Relaxed structures from a DFT study of O on N's site in a stack of monoclinic HfO2(001) between TiN(111) electrodes

They can include metastable forms and reference structures, such as a clean host or a free molecule. Learned potentials proposed many of the starting structures, and made any amorphous part.

A periodic cell (Hf72N59O145Ti80, net moment 0.4 μB), relaxed in r2SCAN:
356
Lattice="15.3412 0 0 0 10.3626 0 -0.6477 1.15 25.4566" pbc="T T T"
Ti 4.848 7.967 0.012
Ti 9.393 0.093 0.136
Ti 0.279 0.218 0.079
Ti 6.453 0.168 0.08
Ti 1.736 2.721 0.108
Ti 4.874 2.71 0.056
Ti 7.956 2.773 0.106
Ti 9.417 5.332 0.11
Ti 0.238 5.404 0.097
Ti 1.736 7.936 0.117
Ti 7.891 7.931 0.072
N 1.846 1 1.138
N 4.841 1 1.146
N 11.032 1.016 1.126
N 14.072 1.052 1.135
N 3.335 3.598 1.133
N 6.397 3.629 1.141
N 12.546 3.649 1.123
N 1.829 6.182 1.114
N 4.848 6.192 1.123
N 11.021 6.2 1.104
N 14.034 6.238 1.135
N 0.227 8.807 1.144
N 12.527 8.825 1.106
N 7.932 1.041 1.241
N 0.256 3.619 1.155
N 9.486 3.59 1.176
N 7.923 6.212 1.173
N 9.466 8.746 1.179
N 3.319 8.772 1.159
N 6.403 8.773 1.172
Ti 3.326 1.846 2.336
Ti 6.359 1.863 2.328
Ti 9.513 1.873 2.336
Ti 12.558 1.882 2.294
Ti 1.819 4.487 2.333
Ti 4.861 4.459 2.303
Ti 7.914 4.531 2.325
Ti 11.022 4.478 2.313
Ti 14.05 4.481 2.308
Ti 3.323 7.027 2.31
Ti 12.534 7.051 2.271
Ti 4.861 9.639 2.339
Ti 1.811 9.656 2.336
Ti 11.02 9.655 2.344
Ti 14.052 9.658 2.301
Ti 0.269 1.881 2.385
Ti 6.404 7.042 2.364
Ti 0.248 7.077 2.363
Ti 9.47 7.081 2.352
Ti 7.934 9.653 2.393
N 12.53 0.172 3.563
N 1.793 2.729 3.595
N 4.862 2.738 3.58
O 7.937 2.754 3.618
N 11.009 2.76 3.585
N 14.062 2.756 3.565
N 0.258 5.33 3.579
N 3.324 5.327 3.576
N 6.396 5.321 3.584
N 9.472 5.323 3.6
N 12.531 5.357 3.558
N 1.791 7.908 3.591
N 4.859 7.911 3.579
N 7.937 7.917 3.611
N 11.009 7.934 3.582
N 14.051 7.938 3.56
N 0.256 10.505 3.582
N 3.322 10.504 3.587
N 6.398 10.519 3.597
N 9.48 10.524 3.609
Ti 1.777 0.991 4.849
Ti 4.857 0.992 4.817
Ti 11.001 1.047 4.849
Ti 14.071 1.029 4.807
Ti 0.264 3.622 4.803
Ti 3.313 3.58 4.806
Ti 12.534 3.604 4.817
Ti 1.773 6.175 4.842
Ti 4.846 6.174 4.797
Ti 7.932 6.203 4.831
Ti 11.003 6.232 4.84
Ti 14.077 6.215 4.802
Ti 0.264 8.801 4.801
Ti 3.312 8.762 4.818
Ti 6.398 8.779 4.829
Ti 12.534 8.789 4.819
Ti 7.927 0.974 4.876
Ti 6.344 3.628 4.869
Ti 9.521 3.65 4.907
Ti 9.465 8.793 4.864
N 0.26 1.844 6.02
N 3.327 1.848 6.026
N 6.397 1.858 6.008
N 9.484 1.89 6.016
N 12.502 1.928 6.041
N 1.8 4.427 6.026
N 4.832 4.492 6.003
N 7.917 4.457 6.04
N 11.02 4.489 6.036
N 14.078 4.469 5.998
N 0.258 7.026 6.021
N 3.328 7.029 6.021
N 6.39 7.034 6.013
N 9.485 7.066 6.024
N 12.504 7.108 6.036
N 1.801 9.609 6.028
N 14.077 9.646 5.998
N 4.839 9.665 5.997
N 11.01 9.668 6.031
N 7.919 9.636 6.055
Ti 1.776 2.703 7.141
Ti 14.089 2.709 7.094
Ti 4.897 2.763 7.067
Ti 6.401 5.289 7.124
Ti 9.45 5.368 7.133
Ti 12.601 5.357 7.065
Ti 1.777 7.88 7.14
Ti 4.894 7.947 7.066
Ti 14.084 7.889 7.093
Ti 6.388 10.476 7.123
Ti 12.613 10.542 7.073
Ti 9.46 10.551 7.133
Ti 7.927 2.693 7.18
Ti 0.251 5.244 7.153
Ti 3.348 5.294 7.167
Ti 7.924 7.886 7.187
Ti 0.251 10.425 7.156
Ti 3.341 10.475 7.177
Ti 11.008 2.822 7.27
Ti 11.007 8.012 7.268
O 13.951 1.054 8.434
O 3.343 3.428 8.387
O 13.951 6.24 8.431
O 3.346 8.606 8.386
O 7.927 0.881 8.548
O 6.269 3.534 8.457
O 7.923 6.063 8.545
O 6.269 8.716 8.456
O 0.427 3.532 8.552
O 0.425 8.71 8.553
O 11.205 2.87 9.294
O 11.205 8.051 9.292
Hf 4.229 1.765 9.638
Hf 4.228 6.946 9.638
Hf 9.519 1.874 9.684
Hf 9.518 7.055 9.682
Hf 2.161 4.515 9.807
Hf 2.159 9.696 9.805
Hf 15.004 2.065 9.864
Hf 7.282 4.517 9.941
Hf 12.239 4.473 9.873
Hf 15.003 7.247 9.866
Hf 7.284 9.695 9.941
Hf 12.238 9.653 9.875
O 5.595 0.487 10.315
O 5.596 5.672 10.319
O 10.638 5.55 10.408
O 10.636 10.728 10.408
O 0.566 5.577 10.457
O 0.565 10.757 10.457
O 13.777 3.403 10.831
O 13.776 8.584 10.833
O 8.737 3.337 10.941
O 8.738 8.517 10.945
O 3.539 3.311 10.972
O 3.537 8.492 10.972
O 3.156 0.711 11.181
O 8.285 0.767 11.236
O 13.494 0.832 11.198
O 3.156 5.891 11.186
O 8.286 5.949 11.238
O 13.495 6.014 11.199
O 0.988 3.202 11.391
O 0.986 8.382 11.393
O 6.306 3.545 11.594
O 6.307 8.726 11.598
O 11.48 3.656 11.856
O 11.479 8.836 11.858
Hf 4.725 4.777 12.133
Hf 14.915 4.774 12.133
Hf 4.723 9.956 12.132
Hf 14.914 9.956 12.133
Hf 9.839 4.808 12.219
Hf 9.837 9.988 12.22
Hf 2.429 2.204 12.545
Hf 2.427 7.386 12.547
Hf 7.564 2.229 12.571
Hf 12.677 2.222 12.562
Hf 7.565 7.411 12.576
Hf 12.677 7.402 12.565
O 5.952 1.002 12.943
O 5.955 6.181 12.947
O 0.879 0.894 12.996
O 11.033 1.08 12.952
O 0.879 6.074 13
O 11.035 6.258 12.958
O 4.021 3.314 13.521
O 14.264 3.274 13.494
O 4.021 8.496 13.523
O 14.264 8.456 13.499
O 9.136 3.308 13.568
O 9.138 8.489 13.576
O 13.814 0.625 13.811
O 3.577 0.675 13.779
O 8.682 0.67 13.823
O 13.814 5.806 13.813
O 3.579 5.859 13.785
O 8.685 5.854 13.828
O 1.609 3.029 14.276
O 6.745 3.002 14.348
O 1.608 8.209 14.279
O 6.746 8.182 14.354
O 11.96 2.876 14.492
O 11.96 8.055 14.495
Hf 0.006 1.747 14.762
Hf 5.125 1.771 14.763
Hf 10.25 1.769 14.803
Hf 0.004 6.931 14.766
Hf 10.251 6.949 14.81
Hf 5.126 6.954 14.769
Hf 2.892 4.375 15.175
Hf 8.014 4.371 15.207
Hf 13.137 4.355 15.217
Hf 13.138 9.535 15.219
Hf 2.892 9.556 15.177
Hf 8.016 9.552 15.211
O 11.436 5.46 15.529
O 11.436 10.637 15.52
O 1.273 5.583 15.583
O 6.37 5.564 15.573
O 6.369 10.739 15.567
O 1.268 10.753 15.579
O 14.707 3.248 16.145
O 4.453 3.259 16.136
O 4.454 8.439 16.14
O 9.583 3.261 16.177
O 9.588 8.438 16.19
O 14.71 8.43 16.159
O 4.006 5.902 16.423
O 9.113 5.91 16.435
O 14.237 5.914 16.434
O 4.003 11.084 16.405
O 9.113 11.089 16.415
O 14.24 11.09 16.428
O 2.102 3.62 16.987
O 7.201 3.6 16.998
O 2.107 8.799 17.001
O 7.213 8.783 17.017
O 12.407 3.713 17.129
O 12.407 8.892 17.128
Hf 0.463 4.815 17.406
Hf 5.565 4.796 17.399
Hf 10.686 4.803 17.413
Hf 0.459 9.988 17.411
Hf 5.56 9.972 17.392
Hf 10.678 9.973 17.402
Hf 3.327 2.209 17.806
Hf 8.453 2.209 17.817
Hf 13.594 2.21 17.835
Hf 3.328 7.386 17.823
Hf 8.462 7.389 17.842
Hf 13.587 7.396 17.853
O 11.864 1.121 18.099
O 11.858 6.322 18.114
O 1.677 1.047 18.172
O 6.821 0.984 18.217
O 1.686 6.216 18.196
O 6.822 6.174 18.228
O -0.193 3.334 18.774
O 4.891 3.318 18.762
O 10.011 3.308 18.778
O -0.192 8.514 18.806
O 4.893 8.496 18.767
O 10.016 8.502 18.807
O 9.552 5.841 19.038
O 4.445 11.04 19.025
O 9.531 11.011 19.004
O 4.452 5.86 19.063
O 14.679 5.859 19.057
O 14.675 11.027 19.058
O 2.542 2.948 19.635
O 7.627 2.975 19.604
O 2.541 8.118 19.659
O 7.644 8.142 19.655
O 12.876 2.819 19.756
O 12.857 8.026 19.783
Hf 11.149 1.722 19.99
Hf 6.016 1.757 20.017
Hf 6.033 6.928 20.043
Hf 11.136 6.928 20.028
Hf 0.886 1.782 20.054
Hf 0.878 6.966 20.074
Hf 8.908 4.349 20.437
Hf 3.729 4.38 20.429
Hf 14.022 4.375 20.444
Hf 3.734 9.566 20.413
Hf 8.881 9.583 20.446
Hf 14.028 9.56 20.483
O 12.315 5.456 20.67
O 12.319 10.613 20.708
O 2.106 5.56 20.816
O 2.112 10.734 20.782
O 7.29 5.582 20.95
O 7.248 10.76 20.961
O 10.552 3.292 21.319
O 0.209 3.23 21.417
O 5.296 3.225 21.372
O 5.319 8.417 21.372
O 10.461 8.46 21.407
O 0.196 8.4 21.483
O 9.948 11.067 21.549
O 4.875 11.055 21.637
O 4.917 5.833 21.714
O -0.267 5.861 21.709
O 9.953 5.88 21.653
O -0.263 11.048 21.692
O 8.103 3.461 22.163
O 2.935 3.66 22.236
O 8.003 8.708 22.292
O 2.993 8.879 22.267
O 13.27 3.842 22.371
O 13.28 9.071 22.505
Hf 6.439 4.586 22.616
Hf 1.274 4.753 22.716
Hf 11.528 4.78 22.679
Hf 1.319 9.949 22.74
Hf 6.324 9.854 22.654
Hf 11.454 9.933 22.698
Hf 14.04 2.04 22.859
Hf 4.032 2.141 22.943
Hf 9.689 2.299 22.947
Hf 4.104 7.321 22.928
Hf 14.082 7.262 22.913
Hf 9.409 7.453 22.94
O 12.101 1.482 23.102
O 12.173 6.623 23.166
O 2.259 1.26 23.332
O 2.474 6.277 23.32
O 5.663 3.12 24.068
O 5.717 8.306 24.089
O -0.128 3.065 24.193
O 7.34 5.62 24.16
O 4.518 10.802 24.242
O 7.248 10.779 24.238
O 10.118 10.928 24.235
O 8.714 2.963 24.537
Ti 11.917 1.308 25.259
Ti 2.648 6.418 25.334
Ti 11.922 6.5 25.269
Ti 2.686 1.202 25.36
Ti 10.381 3.909 25.416
Ti 10.341 9.109 25.407
Ti 13.429 9.132 25.407
Ti 13.458 3.924 25.454
Ti 5.77 6.517 25.452
